Relaxed structures: P63/mmc Mg(10-10) on Cmcm YGe3(001)

8 cells of Mg(10-10) on 3 of YGe3(001), with [1-213] along [100]; the film is strained by −0.4% and −3.7% in the plane and +1.6% along its normal. The learned potential PET-MAD placed the film on the substrate, for up to three pairs of terminations. DFT then relaxed up to 6 Å on each side of the interface, with the rest of the substrate held and the rest of the film rigid, and the same atoms of each slab alone.

The interface (Ge54Mg80Y18), relaxed in r2SCAN+rVV10:
152
Lattice="-11.9949 0 0 -5.9974 -10.5226 0 0 0 38.4" pbc="T T F"
Ge -15.994 -9.979 7.264
Ge -11.996 -9.979 7.264
Ge -7.997 -9.979 7.264
Y -11.991 -1.661 7.442
Y -7.992 -1.661 7.442
Y -3.994 -1.661 7.442
Ge -13.987 -3.856 7.54
Ge -9.988 -3.856 7.54
Ge -5.99 -3.856 7.54
Ge -13.991 -6.263 7.689
Ge -9.992 -6.263 7.689
Ge -5.994 -6.263 7.689
Y -13.995 -8.765 9.274
Y -9.997 -8.765 9.274
Y -5.998 -8.765 9.274
Ge -11.985 -4.053 9.27
Ge -7.987 -4.053 9.27
Ge -3.989 -4.053 9.27
Ge -11.997 -6.526 9.427
Ge -7.999 -6.526 9.427
Ge -4.001 -6.526 9.427
Ge -9.993 -0.712 9.395
Ge -5.995 -0.712 9.395
Ge -1.996 -0.712 9.395
Y -11.992 -1.76 11.343
Y -7.994 -1.76 11.343
Y -3.996 -1.76 11.343
Ge -15.993 -9.73 11.356
Ge -11.995 -9.73 11.356
Ge -7.997 -9.73 11.356
Ge -13.987 -6.471 11.402
Ge -9.989 -6.471 11.402
Ge -5.99 -6.471 11.402
Ge -13.995 -4 11.499
Ge -9.996 -4 11.499
Ge -5.998 -4 11.499
Ge -7.963 -4.047 13.223
Y -13.996 -8.761 13.284
Y -10.026 -8.768 13.269
Y -5.992 -8.759 13.255
Ge -11.994 -6.514 13.345
Ge -3.971 -6.525 13.338
Ge -3.925 -4.061 13.275
Ge -12.024 -4.05 13.294
Ge -1.979 -0.854 13.294
Ge -10.015 -0.825 13.306
Ge -6.001 -0.82 13.302
Ge -8.092 -6.496 13.38
Ge -15.98 -9.816 15.245
Ge -12.047 -9.784 15.223
Ge -8.021 -9.759 15.152
Ge -5.971 -6.447 15.164
Ge -5.99 -3.981 15.25
Ge -9.976 -6.485 15.256
Ge -13.971 -4.023 15.278
Y -8.037 -1.787 15.28
Y -3.961 -1.787 15.316
Ge -14.008 -6.502 15.381
Y -12.004 -1.766 15.417
Ge -10.061 -4.031 15.556
Y -6.02 -8.745 16.91
Ge -4.098 -6.529 16.985
Ge -7.856 -4.185 17.015
Y -10.034 -8.804 17.055
Ge -7.97 -6.662 17.132
Y -14.027 -8.848 17.2
Ge -5.938 -0.765 17.191
Ge -4.328 -3.982 17.435
Ge -2.056 -0.407 17.358
Ge -10.013 -0.666 17.51
Ge -11.73 -4.117 17.593
Ge -12.201 -6.611 17.763
Mg -1.884 -2.739 18.495
Mg -7.773 -2.154 18.734
Mg -9.457 -5.207 18.956
Mg -14.762 -5.464 19.105
Mg -6.175 -5.208 19.247
Mg -0.115 -0.092 19.29
Mg -4.526 -7.843 19.462
Mg -12.06 -10.295 19.557
Mg -10.648 -7.744 19.818
Mg -7.608 -7.782 19.934
Mg -10.67 -2.562 19.933
Mg -9.105 -10.503 20.005
Mg -4.747 -2.654 20.001
Mg -15.13 -10.402 20.149
Mg -12.117 -5.092 20.303
Mg -13.579 -7.809 20.358
Mg -8.292 -3.842 21.641
Mg -2.412 -3.807 21.833
Mg -3.904 -6.385 21.941
Mg -0.891 -1.28 21.893
Mg -5.418 -9.125 21.991
Mg -6.894 -1.255 21.959
Mg -9.818 -6.357 22.107
Mg -11.384 -9.125 22.21
Mg -8.376 -9.102 22.835
Mg -6.852 -6.452 22.821
Mg -11.355 -3.798 22.943
Mg -5.393 -3.834 22.901
Mg -9.871 -1.238 22.88
Mg -3.879 -1.235 22.86
Mg -14.413 -9.113 22.994
Mg -12.889 -6.433 22.983
Mg -12.123 -10.407 24.752
Mg -6.126 -10.407 24.752
Mg -10.624 -7.776 24.752
Mg -4.626 -7.776 24.752
Mg -9.124 -5.145 24.752
Mg -3.127 -5.145 24.752
Mg -7.625 -2.515 24.752
Mg -1.628 -2.515 24.752
Mg -15.123 -10.408 25.717
Mg -9.125 -10.408 25.717
Mg -13.623 -7.777 25.717
Mg -7.626 -7.777 25.717
Mg -12.124 -5.146 25.717
Mg -6.127 -5.146 25.717
Mg -10.625 -2.516 25.717
Mg -4.627 -2.516 25.717
Mg -11.372 -9.092 27.534
Mg -5.375 -9.092 27.534
Mg -9.873 -6.461 27.534
Mg -3.875 -6.461 27.534
Mg -8.373 -3.83 27.534
Mg -2.376 -3.83 27.534
Mg -6.874 -1.2 27.534
Mg -0.877 -1.2 27.534
Mg -14.371 -9.092 28.471
Mg -8.374 -9.092 28.471
Mg -12.872 -6.462 28.471
Mg -6.875 -6.462 28.471
Mg -11.373 -3.831 28.471
Mg -5.375 -3.831 28.471
Mg -9.873 -1.201 28.471
Mg -3.876 -1.201 28.471
Mg -12.122 -10.412 30.353
Mg -6.124 -10.412 30.353
Mg -10.622 -7.782 30.353
Mg -4.625 -7.782 30.353
Mg -9.123 -5.151 30.353
Mg -3.126 -5.151 30.353
Mg -7.624 -2.521 30.353
Mg -1.626 -2.521 30.353
Mg -15.119 -10.412 31.205
Mg -9.122 -10.412 31.205
Mg -13.62 -7.782 31.205
Mg -7.623 -7.782 31.205
Mg -12.121 -5.151 31.205
Mg -6.123 -5.151 31.205
Mg -10.621 -2.52 31.205
Mg -4.624 -2.52 31.205

The strained slab of P63/mmc Mg(10-10) alone (Mg80), relaxed in r2SCAN+rVV10:
80
Lattice="-11.9949 0 0 -5.9974 -10.5226 0 0 0 25.6" pbc="T T F"
Mg -12.112 -10.418 6.83
Mg -6.114 -10.418 6.83
Mg -10.613 -7.787 6.83
Mg -4.615 -7.787 6.83
Mg -9.113 -5.156 6.83
Mg -3.116 -5.156 6.83
Mg -7.614 -2.526 6.83
Mg -1.616 -2.526 6.83
Mg -15.111 -10.417 7.681
Mg -9.114 -10.417 7.681
Mg -13.612 -7.786 7.681
Mg -7.614 -7.786 7.681
Mg -12.112 -5.156 7.681
Mg -6.115 -5.156 7.681
Mg -10.613 -2.525 7.681
Mg -4.616 -2.525 7.681
Mg -11.364 -9.099 9.562
Mg -5.367 -9.099 9.562
Mg -9.865 -6.468 9.562
Mg -3.867 -6.468 9.562
Mg -8.365 -3.838 9.562
Mg -2.368 -3.838 9.562
Mg -6.866 -1.207 9.562
Mg -0.869 -1.207 9.562
Mg -14.363 -9.098 10.501
Mg -8.366 -9.098 10.501
Mg -12.864 -6.468 10.501
Mg -6.866 -6.468 10.501
Mg -11.365 -3.837 10.501
Mg -5.367 -3.837 10.501
Mg -9.865 -1.206 10.501
Mg -3.868 -1.206 10.501
Mg -12.117 -10.415 12.317
Mg -6.119 -10.415 12.317
Mg -10.617 -7.784 12.317
Mg -4.62 -7.784 12.317
Mg -9.118 -5.153 12.317
Mg -3.12 -5.153 12.317
Mg -7.619 -2.523 12.317
Mg -1.621 -2.523 12.317
Mg -15.116 -10.416 13.282
Mg -9.119 -10.416 13.282
Mg -13.617 -7.785 13.282
Mg -7.62 -7.785 13.282
Mg -12.117 -5.154 13.282
Mg -6.12 -5.154 13.282
Mg -10.618 -2.524 13.282
Mg -4.621 -2.524 13.282
Mg -11.366 -9.1 15.099
Mg -5.368 -9.1 15.099
Mg -9.866 -6.469 15.099
Mg -3.869 -6.469 15.099
Mg -8.367 -3.839 15.099
Mg -2.369 -3.839 15.099
Mg -6.867 -1.208 15.099
Mg -0.87 -1.208 15.099
Mg -14.365 -9.101 16.036
Mg -8.367 -9.101 16.036
Mg -12.865 -6.47 16.036
Mg -6.868 -6.47 16.036
Mg -11.366 -3.839 16.036
Mg -5.369 -3.839 16.036
Mg -9.867 -1.209 16.036
Mg -3.869 -1.209 16.036
Mg -12.115 -10.421 17.918
Mg -6.118 -10.421 17.918
Mg -10.616 -7.79 17.918
Mg -4.618 -7.79 17.918
Mg -9.117 -5.159 17.918
Mg -3.119 -5.159 17.918
Mg -7.617 -2.529 17.918
Mg -1.62 -2.529 17.918
Mg -15.113 -10.42 18.77
Mg -9.115 -10.42 18.77
Mg -13.613 -7.79 18.77
Mg -7.616 -7.79 18.77
Mg -12.114 -5.159 18.77
Mg -6.117 -5.159 18.77
Mg -10.615 -2.528 18.77
Mg -4.617 -2.528 18.77
